Relaxed structures: Pm-3m FeNi3(111) on Pmmn Cu3Al(001)

2 cells of FeNi3(111) on 2 of Cu3Al(001), with [10-1] along [010]; the film is strained by +2.8% and −2.7% in the plane and −0.1% along its normal. The learned potential PET-MAD placed the film on the substrate, for up to three pairs of terminations. DFT then relaxed up to 6 Å on each side of the interface, with the rest of the substrate held and the rest of the film rigid, and the same atoms of each slab alone.

The interface (12 Al, 36 Cu, 12 Fe and 36 Ni atoms), relaxed in r2SCAN+rVV10:
96
Lattice="0 5.0961 0 -8.3503 0 0 0 0 38.4" pbc="T T F"
Al -6.263 5.094 7.425
Al -2.088 5.094 7.425
Cu -6.261 2.546 7.47
Cu -2.086 2.546 7.47
Cu -4.175 1.275 8.071
Cu 0 1.275 8.071
Cu -8.349 3.814 8.071
Cu -4.174 3.814 8.071
Cu -6.264 1.273 9.617
Cu -2.089 1.273 9.617
Cu -6.262 3.821 9.617
Cu -2.087 3.821 9.617
Al -4.176 2.548 10.325
Al -0.001 2.548 10.325
Cu -4.176 5.095 10.302
Cu 0 5.095 10.302
Al -6.263 0 11.81
Al -2.088 0 11.81
Cu -6.263 2.546 11.807
Cu -2.087 2.546 11.807
Cu -4.175 1.27 12.542
Cu 0 1.27 12.542
Cu -4.175 3.826 12.542
Cu 0 3.826 12.542
Cu -6.263 1.278 13.992
Cu -2.088 1.278 13.992
Cu -6.263 3.818 13.992
Cu -2.088 3.818 13.992
Cu -4.178 0 14.707
Cu -0.001 0 14.698
Al -4.179 2.548 14.718
Al 0 2.548 14.716
Al -2.103 0.001 16.243
Al -6.27 0.001 16.253
Cu -6.278 2.55 16.287
Cu -2.093 2.55 16.266
Cu -4.188 1.28 16.874
Cu -0.017 1.265 16.862
Cu -4.188 3.819 16.874
Cu -0.017 3.834 16.862
Cu -2.142 1.269 18.525
Cu -2.142 3.832 18.525
Cu -6.319 1.268 18.554
Cu -6.319 3.833 18.555
Cu -4.25 0.002 18.933
Al -0.086 2.55 18.945
Cu -0.07 0.002 18.958
Al -4.231 2.55 19.008
Ni -2.611 2.551 20.819
Ni -6.804 0.003 20.855
Fe -2.619 0.003 20.853
Ni -4.748 1.255 20.944
Ni -0.562 1.286 20.939
Fe -6.775 2.551 20.877
Ni -4.748 3.847 20.944
Ni -0.562 3.815 20.94
Fe -8.258 0.003 22.884
Ni -4.087 0.003 22.928
Ni -6.189 1.275 22.924
Ni -2.016 1.279 22.906
Ni -8.27 2.551 22.925
Fe -4.086 2.551 22.877
Ni -6.189 3.828 22.924
Ni -2.016 3.824 22.906
Fe -5.544 0.003 24.93
Ni -1.374 0.003 24.921
Ni -7.635 1.276 24.929
Ni -3.458 1.28 24.926
Ni -5.547 2.551 24.924
Fe -1.371 2.551 24.923
Ni -7.635 3.826 24.929
Ni -3.458 3.823 24.926
Ni -7.003 0.003 26.943
Fe -2.828 0.003 26.943
Ni -4.915 1.277 26.943
Ni -0.74 1.277 26.943
Fe -7.003 2.551 26.943
Ni -2.828 2.551 26.943
Ni -4.915 3.825 26.943
Ni -0.74 3.825 26.943
Ni -4.22 0.003 28.965
Fe -0.044 0.003 28.965
Ni -6.307 1.277 28.965
Ni -2.132 1.277 28.965
Fe -4.22 2.551 28.965
Ni -0.044 2.551 28.965
Ni -6.307 3.825 28.965
Ni -2.132 3.825 28.965
Fe -5.611 0.003 30.988
Ni -1.436 0.003 30.988
Ni -7.699 1.277 30.988
Ni -3.524 1.277 30.988
Ni -5.611 2.551 30.988
Fe -1.436 2.551 30.988
Ni -7.699 3.825 30.988
Ni -3.524 3.825 30.988

The strained slab of Pm-3m FeNi3(111) alone (12 Fe and 36 Ni atoms), relaxed in r2SCAN+rVV10:
48
Lattice="0 5.0961 0 -8.3503 0 0 0 0 24" pbc="T T F"
Ni -6.835 0.001 6.984
Fe -2.662 0.002 6.956
Ni -4.742 1.29 6.981
Ni -0.567 1.261 6.981
Fe -6.837 2.55 6.956
Ni -2.66 2.549 6.984
Ni -4.742 3.809 6.981
Ni -0.567 3.837 6.981
Fe -8.241 0.001 8.935
Fe -4.066 2.549 8.935
Ni -4.07 0.001 8.969
Ni -6.157 1.28 8.971
Ni -1.982 1.271 8.971
Ni -8.245 2.549 8.969
Ni -6.157 3.819 8.971
Ni -1.982 3.828 8.971
Fe -5.484 0.001 10.989
Ni -1.306 0.001 10.989
Ni -7.572 1.275 10.989
Ni -3.396 1.276 10.989
Ni -5.482 2.549 10.989
Fe -1.309 2.549 10.989
Ni -7.571 3.824 10.989
Ni -3.396 3.823 10.989
Ni -6.89 0.001 13.011
Fe -2.715 0.001 13.011
Ni -4.803 1.275 13.011
Ni -0.627 1.275 13.011
Fe -6.89 2.549 13.011
Ni -2.715 2.549 13.011
Ni -4.803 3.823 13.011
Ni -0.627 3.823 13.011
Fe -8.282 0.001 15.033
Ni -4.107 0.001 15.033
Ni -6.194 1.275 15.033
Ni -2.019 1.275 15.033
Ni -8.282 2.549 15.033
Fe -4.107 2.549 15.033
Ni -6.194 3.823 15.033
Ni -2.019 3.823 15.033
Fe -5.498 0.001 17.056
Ni -1.323 0.001 17.056
Ni -7.586 1.275 17.056
Ni -3.411 1.275 17.056
Ni -5.498 2.549 17.056
Fe -1.323 2.549 17.056
Ni -7.586 3.823 17.056
Ni -3.411 3.823 17.056

The interface (12 Al, 36 Cu, 12 Fe and 36 Ni atoms), relaxed in r2SCAN+rVV10:
96
Lattice="0 5.0961 0 -8.3503 0 0 0 0 38.4" pbc="T T F"
Cu -6.264 1.264 7.449
Cu -2.089 1.264 7.449
Cu -6.265 3.83 7.448
Cu -2.089 3.83 7.448
Al -4.176 2.549 7.971
Al -0.001 2.549 7.971
Cu -4.175 5.094 8.05
Cu 0 5.094 8.05
Al -6.261 0 9.592
Al -2.086 0 9.592
Cu -6.263 2.547 9.606
Cu -2.087 2.547 9.606
Cu -4.175 1.281 10.297
Cu 0 1.281 10.297
Cu -4.176 3.815 10.298
Cu -0.001 3.815 10.298
Cu -6.263 1.276 11.777
Cu -2.087 1.276 11.777
Cu -6.263 3.819 11.776
Cu -2.088 3.819 11.776
Cu -4.175 0 12.506
Cu 0 0 12.506
Al -4.175 2.548 12.519
Al 0 2.548 12.519
Al -6.263 0 13.972
Al -2.088 0 13.972
Cu -6.263 2.548 13.985
Cu -2.088 2.548 13.985
Cu -4.172 1.267 14.693
Cu 0 1.264 14.695
Cu -4.172 3.827 14.693
Cu 0 3.83 14.695
Cu -6.26 1.27 16.224
Cu -2.085 1.267 16.235
Cu -6.26 3.821 16.224
Cu -2.085 3.824 16.235
Al -8.345 2.545 16.82
Al -4.169 2.545 16.826
Cu -8.346 5.093 16.849
Cu -4.176 5.093 16.831
Cu -6.252 2.543 18.523
Cu -2.077 2.543 18.546
Al -6.248 5.091 18.557
Al -2.076 5.091 18.587
Cu -8.33 1.284 18.927
Cu -4.162 1.274 18.917
Cu -8.33 3.803 18.927
Cu -4.162 3.814 18.917
Ni -5.728 1.276 20.803
Ni -1.548 1.264 20.807
Ni -5.728 3.807 20.803
Ni -1.548 3.82 20.807
Ni -7.775 2.542 20.912
Fe -3.59 2.542 20.944
Ni -3.599 5.09 20.9
Fe -7.769 5.09 20.953
Fe -0.882 2.541 22.821
Fe -5.062 5.089 22.81
Ni -7.133 1.276 22.904
Ni -2.959 1.256 22.899
Ni -5.057 2.541 22.868
Ni -7.133 3.806 22.904
Ni -2.959 3.826 22.899
Ni -0.883 5.089 22.867
Ni -4.398 1.264 24.886
Ni -0.223 1.269 24.888
Fe -6.478 2.541 24.911
Ni -2.308 2.541 24.894
Ni -4.398 3.818 24.886
Ni -0.223 3.813 24.888
Ni -6.481 5.089 24.896
Fe -2.304 5.089 24.911
Ni -5.85 1.267 26.911
Ni -1.675 1.267 26.911
Ni -7.937 2.541 26.911
Fe -3.762 2.541 26.911
Ni -5.85 3.815 26.911
Ni -1.675 3.815 26.911
Fe -7.937 5.089 26.911
Ni -3.762 5.089 26.911
Ni -7.242 1.267 28.933
Ni -3.066 1.267 28.933
Ni -5.154 2.541 28.933
Fe -0.979 2.541 28.933
Ni -7.242 3.815 28.933
Ni -3.066 3.815 28.933
Fe -5.154 5.089 28.933
Ni -0.979 5.089 28.933
Ni -4.458 1.267 30.956
Ni -0.283 1.267 30.956
Fe -6.546 2.541 30.956
Ni -2.37 2.541 30.956
Ni -4.458 3.815 30.956
Ni -0.283 3.815 30.956
Ni -6.546 5.089 30.956
Fe -2.37 5.089 30.956
